Relaxed point defects in Sr14Sn3As12 (R3)

Each is one defect in a periodic cell, named by the atoms that it adds and removes. Nearby atoms may have rearranged, and its site needn't be the most stable one. Unless it was free, the lattice is the bulk crystal's, which may come from another functional.

Sn in place of one As atom (As23Sn7Sr28, charge +2, atomic moments summing to 0.5 μB), relaxed in r2SCAN+rVV10:
58
Lattice="-6.5291 -11.3087 0 -13.0582 0 0 0 -7.5392 -11.5115" pbc="T T T"
Sr -10.148 -15.893 -11.353
As -7.356 -13.615 -11.433
As -4.072 -10.919 -11.408
Sr -15.149 -17.198 -11.309
Sr -13.86 -12.225 -11.32
As -8.115 -9.423 -11.344
Sn -6.51 -11.335 -10.387
Sr -9.853 -12.154 -10.172
Sr -4.218 -13.772 -10.003
Sr -5.565 -8.111 -9.974
As -17.879 -16.918 -9.818
As -12.157 -10.013 -9.811
As -2.525 -7.061 -9.782
Sn -13.028 -15.08 -9.353
Sr -7.515 -15.553 -8.874
Sr -15.403 -10.067 -8.822
Sr -9.725 -8.205 -8.849
As -10.576 -14.492 -8.193
As -14.745 -13.271 -8.197
As -7.258 -6.127 -8.168
Sr -13.07 -7.547 -7.839
Sn -6.417 -11.34 -7.566
Sr -16.338 -15.89 -7.231
Sr -12.205 -11.876 -7.199
Sr -4.126 -6.18 -7.235
As -5.765 -13.809 -6.987
As -4.719 -9.44 -6.996
Sn -9.063 -10.747 -6.819
Sr -6.52 -3.788 -5.77
Sr -16.584 -12.134 -5.666
As -10.572 -7.17 -5.655
Sr -8.697 -13.731 -5.625
As -13.901 -9.828 -5.647
Sr -7.209 -8.192 -5.65
As -1.538 -5.656 -5.592
Sn -13.015 -7.544 -4.629
Sr -3.26 -8.305 -4.298
Sr -12.058 -4.305 -4.256
Sr -10.82 -9.953 -4.088
As -11.356 -13.123 -4.038
As -5.64 -6.184 -4.038
As -9.039 -3.288 -4.022
Sn -6.794 -11.279 -3.547
Sr -14.087 -11.79 -3.093
Sr -8.869 -6.273 -3.037
Sr -3.179 -4.571 -2.966
As -17.348 -10.783 -2.649
As -0.76 -2.344 -2.432
As -8.241 -9.429 -2.307
Sr -6.531 -3.748 -2.085
Sn -13.052 -7.568 -1.802
Sr -5.557 -8.054 -1.496
Sr -10.705 -2.411 -1.488
Sr -9.865 -12.141 -1.442
As -15.547 -7.006 -1.251
As -11.33 -5.669 -1.294
As -12.362 -10.029 -1.215
Sr -6.547 -11.302 -0.016

As in place of one Sr atom (As25Sn6Sr27, charge +3), relaxed in r2SCAN+rVV10:
58
Lattice="-6.5291 -11.3087 0 -13.0582 0 0 0 -7.5392 -11.5115" pbc="T T T"
Sr -10.084 -15.868 -11.396
As -7.39 -13.633 -11.367
Sr -13.858 -12.223 -11.352
As -4.136 -10.868 -11.404
Sr -13.033 -7.497 -11.432
Sr -15.211 -17.241 -11.337
As -8.118 -9.407 -11.308
Sn -6.554 -11.314 -10.341
Sr -4.225 -13.769 -10.029
Sr -9.835 -12.131 -10.048
Sr -5.58 -8.059 -9.997
As -17.868 -16.911 -9.775
As -12.204 -10.001 -9.833
As -2.542 -6.998 -9.769
Sn -13.018 -15.097 -9.285
Sr -15.457 -10.022 -8.846
Sr -9.71 -8.366 -8.728
Sr -7.53 -15.486 -8.632
As -14.73 -13.285 -8.258
As -7.281 -6.134 -8.163
As -10.574 -14.467 -7.988
Sr -13.075 -7.532 -7.833
Sn -6.506 -11.42 -7.495
Sr -12.232 -11.79 -7.28
Sr -16.347 -15.892 -7.24
Sr -4.161 -6.244 -7.166
As -5.616 -13.765 -7.021
As -4.828 -9.472 -6.995
As -9.072 -11.012 -6.795
As -9.524 -13.339 -5.904
Sr -6.56 -3.784 -5.772
Sr -16.501 -12.095 -5.71
As -10.56 -7.171 -5.677
As -13.914 -9.869 -5.637
Sr -7.28 -8.297 -5.605
As -1.492 -5.739 -5.629
Sn -12.982 -7.563 -4.635
Sr -3.233 -8.286 -4.273
Sr -12.194 -4.135 -4.34
As -11.273 -13.068 -4.159
Sr -10.74 -9.96 -4.231
As -5.624 -6.167 -4.055
As -9.009 -3.247 -4.003
Sn -6.583 -11.404 -3.386
Sr -3.034 -4.439 -3.244
Sr -14.097 -11.776 -3.056
Sr -8.934 -6.226 -3.091
As -17.218 -10.768 -2.528
As -8.159 -9.484 -2.479
As -0.695 -2.323 -2.218
Sr -6.494 -3.842 -2.048
Sn -13.037 -7.584 -1.82
Sr -5.559 -8.014 -1.483
Sr -9.811 -12.07 -1.403
Sr -10.657 -2.473 -1.426
As -15.535 -6.95 -1.293
As -11.317 -5.695 -1.265
As -12.309 -10.041 -1.232

As in place of one Sr atom (As25Sn6Sr27, charge -1), loosely relaxed in r2SCAN+rVV10:
58
Lattice="-6.5291 -11.3087 0 -13.0582 0 0 0 -7.5392 -11.5115" pbc="T T T"
Sr -10.153 -15.818 -11.396
As -7.32 -13.594 -11.395
Sr -13.846 -12.27 -11.373
Sr -15.151 -17.337 -11.309
As -4.051 -10.818 -11.309
As -8.122 -9.425 -11.302
Sn -6.505 -11.29 -10.356
Sr -4.196 -13.666 -9.975
Sr -9.763 -12.116 -10.017
As -12.144 -10.257 -9.983
As -17.957 -16.902 -9.903
Sr -5.562 -8.122 -9.949
As -2.351 -6.896 -9.75
Sn -13.071 -15.096 -9.359
Sr -7.649 -15.391 -8.684
Sr -14.986 -9.768 -8.611
Sr -10.209 -8.315 -8.606
As -13.146 -6.774 -8.46
As -10.643 -14.542 -8.153
As -7.326 -6.157 -8.165
As -14.739 -13.269 -8.135
Sn -6.513 -11.297 -7.518
Sr -12.082 -11.889 -7.261
Sr -16.381 -15.867 -7.206
Sr -4.186 -6.19 -7.147
As -9.023 -10.717 -6.966
As -4.699 -9.442 -7.02
As -5.772 -13.746 -6.933
Sr -6.542 -3.775 -5.757
Sr -7.31 -8.359 -5.668
Sr -16.575 -12.091 -5.628
As -13.882 -9.989 -5.586
As -10.569 -7.08 -5.589
Sr -8.699 -13.457 -5.531
As -1.738 -5.609 -5.403
Sn -13.095 -7.554 -5.107
Sr -10.799 -9.947 -4.204
Sr -16.279 -8.327 -4.175
Sr -12.138 -4.387 -4.212
As -11.38 -13.149 -4.001
As -5.69 -6.227 -4.025
As -9.059 -3.314 -4.012
Sn -6.506 -11.32 -3.62
Sr -14.078 -11.827 -2.985
Sr -8.855 -6.308 -3.03
Sr -3.216 -4.566 -2.88
As -17.138 -10.818 -2.402
As -8.213 -9.49 -2.411
As -0.772 -2.39 -2.427
Sn -13.085 -7.621 -2.076
Sr -6.55 -3.777 -2.068
Sr -9.819 -12.126 -1.517
Sr -5.604 -8.108 -1.474
Sr -10.704 -2.522 -1.46
As -11.342 -5.773 -1.326
As -12.302 -10.04 -1.19
As -15.576 -7.061 -1.171
Sr -13.002 -0.166 -0.034

As in place of one Sr atom (As25Sn6Sr27, charge -3), loosely relaxed in r2SCAN+rVV10:
58
Lattice="-6.5291 -11.3087 0 -13.0582 0 0 0 -7.5392 -11.5115" pbc="T T T"
Sr -13.09 -7.645 -11.467
As -7.315 -13.639 -11.357
Sr -15.058 -17.266 -11.299
Sr -10.296 -15.873 -11.349
Sr -13.821 -12.293 -11.349
As -4.082 -10.854 -11.311
As -8.159 -9.464 -11.301
Sn -6.52 -11.331 -10.333
Sr -4.174 -13.689 -9.968
Sr -9.778 -12.153 -10.035
As -12.139 -10.256 -9.955
As -17.725 -16.815 -9.864
Sr -5.64 -8.17 -9.914
As -2.772 -7.039 -9.927
Sn -13.082 -15.103 -9.304
Sr -7.661 -15.522 -8.69
Sr -15.062 -9.776 -8.651
Sr -10.116 -8.305 -8.611
As -13.006 -6.83 -8.635
As -10.641 -14.543 -8.13
As -14.732 -13.257 -8.097
As -7.299 -6.161 -8.099
Sn -6.531 -11.31 -7.488
Sr -16.365 -15.871 -7.171
Sr -12.083 -11.873 -7.239
Sr -4.173 -6.227 -7.201
As -4.714 -9.471 -6.974
As -5.798 -13.777 -6.943
As -9.034 -10.71 -6.929
Sn -13.003 -7.427 -6.076
Sr -6.528 -3.798 -5.737
Sr -16.614 -12.107 -5.606
As -13.842 -9.919 -5.609
Sr -7.3 -8.354 -5.604
Sr -8.691 -13.469 -5.509
As -10.459 -7.042 -5.474
As -1.721 -5.553 -5.428
Sr -10.914 -9.826 -4.157
Sr -16.043 -8.233 -4.122
Sr -12.149 -4.559 -4.102
As -11.399 -13.134 -3.988
As -5.659 -6.219 -3.985
As -9.057 -3.318 -3.982
Sn -6.515 -11.33 -3.581
Sr -14.094 -11.814 -3.008
Sr -8.829 -6.313 -2.912
Sr -3.204 -4.551 -2.859
As -17.121 -10.798 -2.419
As -8.194 -9.488 -2.396
As -0.794 -2.392 -2.388
Sn -13.107 -7.582 -2.204
Sr -6.546 -3.757 -2.033
Sr -9.881 -12.069 -1.45
Sr -5.536 -8.113 -1.463
Sr -10.741 -2.502 -1.446
As -12.355 -10.023 -1.24
As -11.315 -5.759 -1.23
As -15.589 -7.015 -1.116

As in place of one Sr atom (As25Sn6Sr27, charge -5), loosely relaxed in r2SCAN+rVV10:
58
Lattice="-6.5291 -11.3087 0 -13.0582 0 0 0 -7.5392 -11.5115" pbc="T T T"
Sr -15.015 -17.198 -11.386
Sr -13.869 -12.229 -11.361
Sr -10.321 -15.862 -11.328
As -7.348 -13.628 -11.336
As -4.106 -10.831 -11.314
As -8.167 -9.446 -11.308
Sr -13.099 -7.49 -11.256
Sn -6.557 -11.324 -10.321
As -17.671 -16.571 -10.21
Sr -4.192 -13.625 -9.958
Sr -9.818 -12.169 -10.024
As -12.161 -10.214 -9.907
Sr -5.608 -8.182 -9.919
As -2.812 -7.011 -9.891
Sn -13.111 -15.122 -9.345
Sr -7.621 -15.751 -8.659
Sr -9.911 -8.364 -8.662
Sr -15.012 -9.648 -8.508
As -12.308 -6.661 -8.453
As -10.68 -14.547 -8.169
As -14.766 -13.341 -8.122
As -7.317 -6.197 -8.147
Sn -6.53 -11.332 -7.464
Sr -16.504 -16.082 -7.302
Sr -12.148 -11.903 -7.222
Sr -4.229 -6.181 -7.172
As -5.819 -13.811 -6.968
As -4.742 -9.462 -6.955
As -9.05 -10.767 -6.929
Sn -13.005 -7.495 -6.036
Sr -6.645 -3.797 -5.746
Sr -16.586 -12.147 -5.606
Sr -7.367 -8.362 -5.555
Sr -8.702 -13.526 -5.533
As -13.981 -10.189 -5.516
As -1.786 -5.448 -5.47
As -10.334 -7.089 -5.33
Sr -10.935 -9.868 -4.189
Sr -16.05 -8.265 -4.186
Sr -12.145 -4.571 -4.144
As -11.398 -13.182 -3.976
As -5.703 -6.205 -4.008
As -9.088 -3.311 -3.924
Sn -6.53 -11.339 -3.536
Sr -14.099 -11.864 -2.984
Sr -8.833 -6.286 -2.856
Sr -3.23 -4.534 -2.923
As -17.129 -10.787 -2.43
As -8.2 -9.491 -2.353
As -0.806 -2.409 -2.369
Sn -13.072 -7.54 -2.287
Sr -6.551 -3.768 -2.029
Sr -5.526 -8.068 -1.52
Sr -9.855 -12.059 -1.441
Sr -10.792 -2.455 -1.422
As -12.34 -9.993 -1.312
As -15.538 -6.97 -1.232
As -11.346 -5.723 -1.208

As in place of one Sr atom (As25Sn6Sr27, charge +2, atomic moments summing to 0.5 μB), relaxed in r2SCAN+rVV10:
58
Lattice="-6.5291 -11.3087 0 -13.0582 0 0 0 -7.5392 -11.5115" pbc="T T T"
Sr -13.026 -7.511 -11.469
Sr -15.264 -17.247 -11.383
Sr -10.046 -15.892 -11.428
As -7.38 -13.627 -11.367
Sr -13.84 -12.16 -11.386
As -4.14 -10.857 -11.399
As -8.124 -9.428 -11.304
Sn -6.551 -11.315 -10.32
Sr -9.843 -12.137 -10.053
Sr -4.208 -13.766 -10.042
Sr -5.588 -8.047 -10.014
As -17.883 -16.905 -9.771
As -12.195 -9.993 -9.801
As -2.542 -7.013 -9.764
Sn -13.03 -15.093 -9.299
Sr -15.453 -10.031 -8.837
Sr -9.708 -8.365 -8.725
Sr -7.533 -15.49 -8.638
As -14.733 -13.281 -8.246
As -7.28 -6.139 -8.161
As -10.584 -14.468 -7.98
Sr -13.072 -7.54 -7.847
Sn -6.51 -11.425 -7.477
Sr -16.347 -15.897 -7.252
Sr -12.234 -11.78 -7.276
Sr -4.165 -6.251 -7.164
As -5.604 -13.771 -7.042
As -4.825 -9.472 -6.992
As -9.081 -11.014 -6.8
As -9.529 -13.336 -5.897
Sr -6.568 -3.792 -5.773
Sr -16.525 -12.084 -5.669
As -10.557 -7.171 -5.68
As -13.915 -9.867 -5.627
Sr -7.286 -8.331 -5.568
As -1.493 -5.741 -5.634
Sn -12.98 -7.56 -4.635
Sr -12.201 -4.124 -4.346
As -11.285 -13.065 -4.157
Sr -10.74 -9.956 -4.214
Sr -3.223 -8.295 -4.24
As -5.622 -6.174 -4.054
As -9.013 -3.254 -3.998
Sn -6.557 -11.403 -3.495
Sr -3.027 -4.426 -3.253
Sr -8.923 -6.238 -3.092
Sr -14.11 -11.779 -3.047
As -17.171 -10.764 -2.459
As -8.166 -9.474 -2.458
As -0.707 -2.331 -2.234
Sr -6.494 -3.853 -2.035
Sn -13.042 -7.572 -1.814
Sr -5.571 -8.029 -1.481
Sr -9.785 -12.068 -1.412
Sr -10.671 -2.46 -1.438
As -15.53 -6.912 -1.279
As -11.301 -5.703 -1.257
As -12.319 -10.036 -1.229

As in place of one Sr atom (As25Sn6Sr27, charge -2, atomic moments summing to 0.5 μB), loosely relaxed in r2SCAN+rVV10:
58
Lattice="-6.5291 -11.3087 0 -13.0582 0 0 0 -7.5392 -11.5115" pbc="T T T"
Sr -10.206 -15.832 -11.354
Sr -13.804 -12.314 -11.353
Sr -15.112 -17.265 -11.297
As -7.306 -13.627 -11.349
As -4.068 -10.815 -11.3
As -8.144 -9.447 -11.287
Sn -6.511 -11.309 -10.331
Sr -4.188 -13.672 -9.966
Sr -9.759 -12.155 -10.01
As -12.124 -10.276 -9.966
Sr -5.602 -8.13 -9.938
As -17.861 -16.821 -9.847
As -2.553 -6.979 -9.792
Sn -13.063 -15.1 -9.324
Sr -15.072 -9.874 -8.656
As -13.164 -6.975 -8.704
Sr -7.631 -15.506 -8.617
Sr -10.096 -8.318 -8.634
As -10.63 -14.551 -8.122
As -14.724 -13.256 -8.108
As -7.317 -6.157 -8.129
Sn -6.522 -11.303 -7.49
Sr -16.353 -15.842 -7.173
Sr -12.07 -11.866 -7.241
Sr -4.214 -6.218 -7.128
As -4.708 -9.457 -6.99
As -5.782 -13.757 -6.914
As -9.027 -10.703 -6.936
Sn -13.113 -7.437 -6.071
Sr -6.526 -3.77 -5.731
Sr -16.598 -12.089 -5.591
As -13.873 -9.938 -5.605
Sr -7.297 -8.366 -5.616
As -10.558 -7.043 -5.571
Sr -8.702 -13.449 -5.507
As -1.746 -5.545 -5.406
Sr -10.94 -9.805 -4.153
Sr -16.071 -8.246 -4.089
Sr -12.159 -4.536 -4.137
As -11.403 -13.116 -3.985
As -5.665 -6.215 -4
As -9.054 -3.321 -3.992
Sn -6.502 -11.315 -3.606
Sr -14.081 -11.805 -2.961
Sr -8.849 -6.314 -2.988
Sr -3.208 -4.544 -2.843
As -17.122 -10.808 -2.388
As -8.207 -9.481 -2.414
As -0.776 -2.382 -2.412
Sn -13.1 -7.61 -2.173
Sr -6.553 -3.771 -2.04
Sr -9.85 -12.078 -1.498
Sr -5.563 -8.098 -1.465
Sr -10.71 -2.544 -1.453
As -11.309 -5.778 -1.262
As -12.312 -10.042 -1.146
As -15.596 -7.013 -1.102
Sr -13.011 -0.172 -0.044

As in place of one Sr atom (As25Sn6Sr27, charge -4, atomic moments summing to 0.5 μB), loosely relaxed in r2SCAN+rVV10:
58
Lattice="-6.5291 -11.3087 0 -13.0582 0 0 0 -7.5392 -11.5115" pbc="T T T"
Sr -15.014 -17.213 -11.365
Sr -13.86 -12.247 -11.359
Sr -10.325 -15.869 -11.339
As -7.339 -13.638 -11.338
As -4.103 -10.841 -11.321
As -8.156 -9.445 -11.322
Sr -13.12 -7.529 -11.298
Sn -6.551 -11.328 -10.332
As -17.685 -16.649 -10.104
Sr -9.81 -12.177 -10.034
Sr -4.192 -13.64 -9.948
As -12.155 -10.229 -9.931
Sr -5.617 -8.182 -9.923
As -2.822 -7.018 -9.916
Sn -13.111 -15.113 -9.328
Sr -7.63 -15.762 -8.671
Sr -9.927 -8.367 -8.668
Sr -15.046 -9.681 -8.582
As -12.423 -6.778 -8.461
As -10.671 -14.557 -8.157
As -14.759 -13.311 -8.091
As -7.323 -6.191 -8.133
Sn -6.533 -11.333 -7.48
Sr -16.495 -16.043 -7.272
Sr -12.117 -11.885 -7.238
Sr -4.227 -6.209 -7.19
As -5.828 -13.816 -6.969
As -4.733 -9.478 -6.96
As -9.041 -10.755 -6.926
Sn -12.962 -7.425 -5.931
Sr -6.626 -3.801 -5.742
Sr -16.612 -12.151 -5.619
As -13.904 -10.017 -5.589
Sr -7.339 -8.369 -5.558
Sr -8.708 -13.518 -5.544
As -1.769 -5.495 -5.464
As -10.352 -7.073 -5.33
Sr -10.897 -9.871 -4.183
Sr -16.076 -8.247 -4.168
Sr -12.139 -4.531 -4.113
As -11.406 -13.16 -3.993
As -5.689 -6.208 -4.004
As -9.087 -3.301 -3.94
Sn -6.527 -11.341 -3.547
Sr -14.106 -11.824 -3.024
Sr -3.228 -4.536 -2.899
Sr -8.822 -6.283 -2.848
As -17.119 -10.781 -2.435
As -8.194 -9.491 -2.361
As -0.812 -2.405 -2.374
Sn -13.085 -7.539 -2.272
Sr -6.555 -3.748 -2.036
Sr -5.53 -8.078 -1.498
Sr -9.867 -12.06 -1.444
Sr -10.783 -2.451 -1.419
As -12.352 -9.987 -1.321
As -15.561 -6.985 -1.193
As -11.343 -5.729 -1.211

As in place of one Sn atom (As25Sn5Sr28, charge -1), relaxed in r2SCAN+rVV10:
58
Lattice="-6.5291 -11.3087 0 -13.0582 0 0 0 -7.5392 -11.5115" pbc="T T T"
Sr -13.062 -7.535 -11.489
Sr -15.217 -17.199 -11.364
Sr -10.155 -15.872 -11.354
As -7.374 -13.607 -11.389
Sr -13.829 -12.146 -11.387
As -4.086 -10.891 -11.376
As -8.103 -9.426 -11.349
Sn -6.516 -11.315 -10.353
Sr -4.214 -13.767 -9.986
Sr -9.813 -12.073 -10.012
Sr -5.57 -8.073 -10.003
As -17.904 -16.897 -9.762
As -12.213 -9.975 -9.775
As -2.539 -7.056 -9.764
Sn -13.049 -15.05 -9.397
Sr -7.562 -15.564 -8.772
Sr -15.385 -10.062 -8.77
Sr -9.716 -8.285 -8.763
As -10.626 -14.52 -8.191
As -14.752 -13.26 -8.166
As -7.282 -6.12 -8.192
Sr -13.089 -7.517 -7.691
Sn -6.527 -11.309 -7.515
Sr -16.341 -15.915 -7.211
Sr -12.128 -11.829 -7.219
Sr -4.175 -6.189 -7.203
As -5.797 -13.767 -6.991
As -9.027 -10.698 -6.984
As -4.756 -9.452 -6.99
Sr -13.059 -15.082 -5.777
Sr -8.715 -13.457 -5.618
Sr -16.623 -12.124 -5.617
As -13.938 -9.934 -5.611
Sr -7.298 -8.356 -5.616
As -10.53 -7.121 -5.583
As -1.641 -5.519 -5.616
As -13.044 -7.557 -4.77
Sr -12.124 -4.383 -4.251
Sr -10.784 -9.94 -4.223
Sr -3.198 -8.292 -4.249
As -11.379 -13.12 -4.015
As -5.677 -6.212 -4.022
As -9.065 -3.303 -4.015
Sn -6.525 -11.309 -3.598
Sr -14.082 -11.792 -3.06
Sr -3.175 -4.524 -3.054
Sr -8.862 -6.3 -3.032
As -17.135 -10.755 -2.411
As -8.21 -9.473 -2.386
As -0.758 -2.379 -2.407
Sr -6.535 -3.766 -2.073
Sn -13.058 -7.542 -1.954
Sr -9.82 -12.112 -1.479
Sr -5.58 -8.066 -1.475
Sr -10.711 -2.426 -1.476
As -12.346 -9.989 -1.262
As -15.537 -6.932 -1.254
As -11.305 -5.708 -1.257

As in place of one Sn atom (As25Sn5Sr28, charge -3), loosely relaxed in r2SCAN+rVV10:
58
Lattice="-6.5291 -11.3087 0 -13.0582 0 0 0 -7.5392 -11.5115" pbc="T T T"
Sr -10.16 -15.86 -11.36
As -7.357 -13.585 -11.402
As -4.07 -10.832 -11.374
As -8.105 -9.41 -11.368
Sr -13.038 -7.553 -11.412
Sr -15.203 -17.182 -11.335
Sr -13.812 -12.122 -11.328
Sn -6.503 -11.286 -10.378
Sr -5.527 -8.06 -10.067
Sr -9.78 -12.057 -9.976
Sr -4.206 -13.708 -9.925
As -2.517 -7.031 -9.758
As -17.89 -16.892 -9.732
As -12.184 -9.963 -9.724
Sn -13.005 -14.999 -9.44
Sr -7.542 -15.584 -8.789
Sr -15.33 -9.991 -8.71
Sr -9.677 -8.266 -8.74
As -7.185 -6.073 -8.287
As -10.595 -14.505 -8.178
As -14.707 -13.24 -8.15
Sn -6.547 -11.342 -7.544
Sr -12.916 -7.489 -7.379
Sr -16.256 -15.92 -7.253
Sr -12.102 -11.826 -7.178
Sr -4.154 -6.173 -7.24
As -4.811 -9.461 -7.054
As -5.789 -13.782 -7.006
As -9.028 -10.714 -6.989
Sr -13.031 -15.08 -5.796
As -1.644 -5.341 -5.755
Sr -16.602 -12.189 -5.675
As -14.068 -10.021 -5.677
As -10.251 -7.09 -5.701
Sr -8.687 -13.447 -5.576
Sr -7.365 -8.352 -5.639
As -13.86 -7.536 -4.534
Sr -3.512 -8.554 -4.295
Sr -12.071 -4.704 -4.27
Sr -11.022 -9.638 -4.224
As -11.397 -13.08 -4.038
As -5.67 -6.215 -4.019
As -9.042 -3.305 -4.021
Sn -6.525 -11.316 -3.57
Sr -14.113 -11.771 -3.063
Sr -8.822 -6.292 -3.05
Sr -3.089 -4.672 -3.091
As -8.221 -9.466 -2.389
As -0.748 -2.43 -2.434
As -17.174 -10.813 -2.291
Sr -6.484 -3.744 -2.098
Sn -13.147 -7.44 -1.912
Sr -9.811 -12.092 -1.573
Sr -10.72 -2.5 -1.503
Sr -5.576 -8.053 -1.405
As -12.377 -9.942 -1.263
As -11.242 -5.676 -1.18
As -15.607 -6.888 -1.023

As in place of one Sn atom (As25Sn5Sr28, charge -5), relaxed in r2SCAN+rVV10:
58
Lattice="-6.5291 -11.3087 0 -13.0582 0 0 0 -7.5392 -11.5115" pbc="T T T"
As -7.338 -13.59 -11.454
Sr -13.825 -12.184 -11.388
Sr -13.052 -7.571 -11.387
Sr -15.153 -17.228 -11.322
Sr -10.233 -15.932 -11.344
As -4.048 -10.859 -11.347
As -8.142 -9.47 -11.348
Sn -6.508 -11.315 -10.393
Sr -4.177 -13.736 -9.963
Sr -9.81 -12.1 -10.019
Sr -5.536 -8.149 -9.998
As -17.889 -16.91 -9.733
As -12.211 -10.014 -9.746
As -2.507 -7.062 -9.708
Sn -13.038 -15.068 -9.48
Sr -7.523 -15.536 -8.899
Sr -15.292 -10.031 -8.696
Sr -9.782 -8.263 -8.729
As -10.646 -14.521 -8.234
As -14.702 -13.313 -8.199
As -7.209 -6.137 -8.233
Sn -6.486 -11.297 -7.565
Sr -16.26 -15.96 -7.245
Sr -12.112 -11.855 -7.188
Sr -4.156 -6.192 -7.215
As -5.737 -13.727 -7.064
As -8.998 -10.678 -7.054
Sr -13.102 -7.447 -7.124
As -4.744 -9.455 -6.975
As -1.748 -4.89 -6.043
Sr -12.99 -15.101 -5.818
Sr -16.503 -12.188 -5.712
As -14.048 -10.169 -5.66
As -10.331 -7.12 -5.666
Sr -7.368 -8.362 -5.625
Sr -8.654 -13.276 -5.531
As -14.088 -6.64 -4.441
Sr -12.112 -4.496 -4.359
Sr -16.29 -8.582 -4.231
Sr -11.189 -9.629 -4.118
As -11.365 -13.119 -4.043
As -5.631 -6.256 -4.041
As -8.994 -3.322 -4.02
Sn -6.493 -11.287 -3.53
Sr -3.02 -4.719 -3.155
Sr -14.066 -11.848 -3.03
Sr -8.88 -6.303 -3.046
As -8.232 -9.461 -2.357
As -0.724 -2.395 -2.416
As -17.149 -10.846 -2.266
Sn -13.145 -7.548 -2.064
Sr -6.407 -3.797 -2.117
Sr -9.836 -12.114 -1.55
Sr -10.717 -2.538 -1.492
Sr -5.533 -8.077 -1.444
As -11.283 -5.721 -1.195
As -12.317 -10.191 -1.103
As -15.611 -6.957 -1.018

As in place of one Sn atom (As25Sn5Sr28, charge -2, atomic moments summing to 0.5 μB), loosely relaxed in r2SCAN+rVV10:
58
Lattice="-6.5291 -11.3087 0 -13.0582 0 0 0 -7.5392 -11.5115" pbc="T T T"
Sr -10.126 -15.872 -11.37
As -7.372 -13.589 -11.411
As -4.07 -10.843 -11.387
As -8.102 -9.411 -11.378
Sr -13.034 -7.559 -11.418
Sr -15.221 -17.196 -11.341
Sr -13.816 -12.106 -11.331
Sn -6.505 -11.294 -10.391
Sr -5.526 -8.069 -10.069
Sr -9.782 -12.067 -9.981
Sr -4.198 -13.698 -9.916
As -2.517 -7.035 -9.756
As -17.892 -16.878 -9.743
As -12.173 -9.973 -9.73
Sn -12.997 -14.976 -9.405
Sr -7.539 -15.588 -8.806
Sr -15.331 -9.99 -8.732
Sr -9.665 -8.263 -8.748
As -7.186 -6.063 -8.305
As -10.576 -14.504 -8.152
As -14.709 -13.197 -8.107
Sn -6.549 -11.349 -7.557
Sr -12.886 -7.484 -7.414
Sr -16.256 -15.914 -7.251
Sr -12.075 -11.816 -7.166
Sr -4.174 -6.175 -7.247
As -4.811 -9.467 -7.062
As -5.805 -13.795 -7.008
As -9.02 -10.715 -6.994
Sr -13.039 -15.071 -5.789
Sr -7.373 -8.342 -5.652
As -10.268 -7.09 -5.712
As -1.616 -5.458 -5.725
Sr -8.677 -13.444 -5.569
Sr -16.657 -12.182 -5.64
As -14.013 -9.909 -5.65
As -13.877 -7.574 -4.476
Sr -3.557 -8.538 -4.292
Sr -12.054 -4.702 -4.283
Sr -10.977 -9.644 -4.225
As -11.401 -13.071 -4.042
As -5.678 -6.209 -4.024
As -9.047 -3.294 -4.02
Sn -6.53 -11.315 -3.571
Sr -8.814 -6.294 -3.074
Sr -3.125 -4.644 -3.066
Sr -14.115 -11.78 -3.048
As -8.216 -9.468 -2.389
As -0.753 -2.436 -2.448
As -17.173 -10.814 -2.301
Sr -6.5 -3.747 -2.099
Sn -13.152 -7.469 -1.851
Sr -9.809 -12.097 -1.571
Sr -10.729 -2.5 -1.504
Sr -5.581 -8.052 -1.399
As -12.376 -9.933 -1.278
As -11.267 -5.709 -1.236
As -15.594 -6.881 -1.036

As in place of one Sn atom (As25Sn5Sr28, charge -4, atomic moments summing to 0.5 μB), relaxed in r2SCAN+rVV10:
58
Lattice="-6.5291 -11.3087 0 -13.0582 0 0 0 -7.5392 -11.5115" pbc="T T T"
As -7.35 -13.588 -11.449
As -4.052 -10.85 -11.352
As -8.118 -9.436 -11.366
Sr -13.044 -7.574 -11.38
Sr -15.17 -17.209 -11.322
Sr -10.2 -15.9 -11.346
Sr -13.822 -12.158 -11.349
Sn -6.504 -11.303 -10.397
Sr -4.187 -13.732 -9.951
Sr -9.79 -12.079 -9.985
Sr -5.53 -8.101 -10.026
As -17.891 -16.904 -9.725
As -12.198 -10.004 -9.727
As -2.514 -7.053 -9.72
Sn -13.018 -15.062 -9.454
Sr -7.52 -15.543 -8.883
Sr -15.304 -10.024 -8.69
Sr -9.752 -8.255 -8.74
As -10.614 -14.514 -8.208
As -14.702 -13.307 -8.194
As -7.195 -6.126 -8.238
Sn -6.513 -11.311 -7.568
Sr -16.26 -15.954 -7.238
Sr -12.127 -11.855 -7.18
Sr -13.051 -7.482 -7.202
Sr -4.136 -6.182 -7.21
As -5.756 -13.738 -7.055
As -9.015 -10.684 -7.037
As -4.777 -9.456 -7.017
As -1.67 -4.95 -5.961
Sr -12.996 -15.097 -5.813
Sr -16.52 -12.21 -5.715
As -14.069 -10.146 -5.654
Sr -7.378 -8.349 -5.651
As -10.336 -7.113 -5.661
Sr -8.647 -13.3 -5.514
As -14.136 -6.832 -4.509
Sr -16.426 -8.647 -4.272
Sr -12.081 -4.596 -4.294
Sr -11.113 -9.669 -4.182
As -11.37 -13.114 -4.032
As -5.632 -6.259 -4.045
As -9.006 -3.333 -4.021
Sn -6.495 -11.301 -3.537
Sr -3.021 -4.745 -3.151
Sr -14.085 -11.828 -3.053
Sr -8.851 -6.313 -3.047
As -8.226 -9.469 -2.368
As -0.727 -2.413 -2.408
As -17.168 -10.844 -2.242
Sr -6.423 -3.785 -2.114
Sn -13.156 -7.463 -2.014
Sr -9.822 -12.111 -1.554
Sr -10.709 -2.528 -1.495
Sr -5.548 -8.07 -1.426
As -12.346 -10.053 -1.203
As -11.271 -5.7 -1.198
As -15.598 -6.934 -1.001
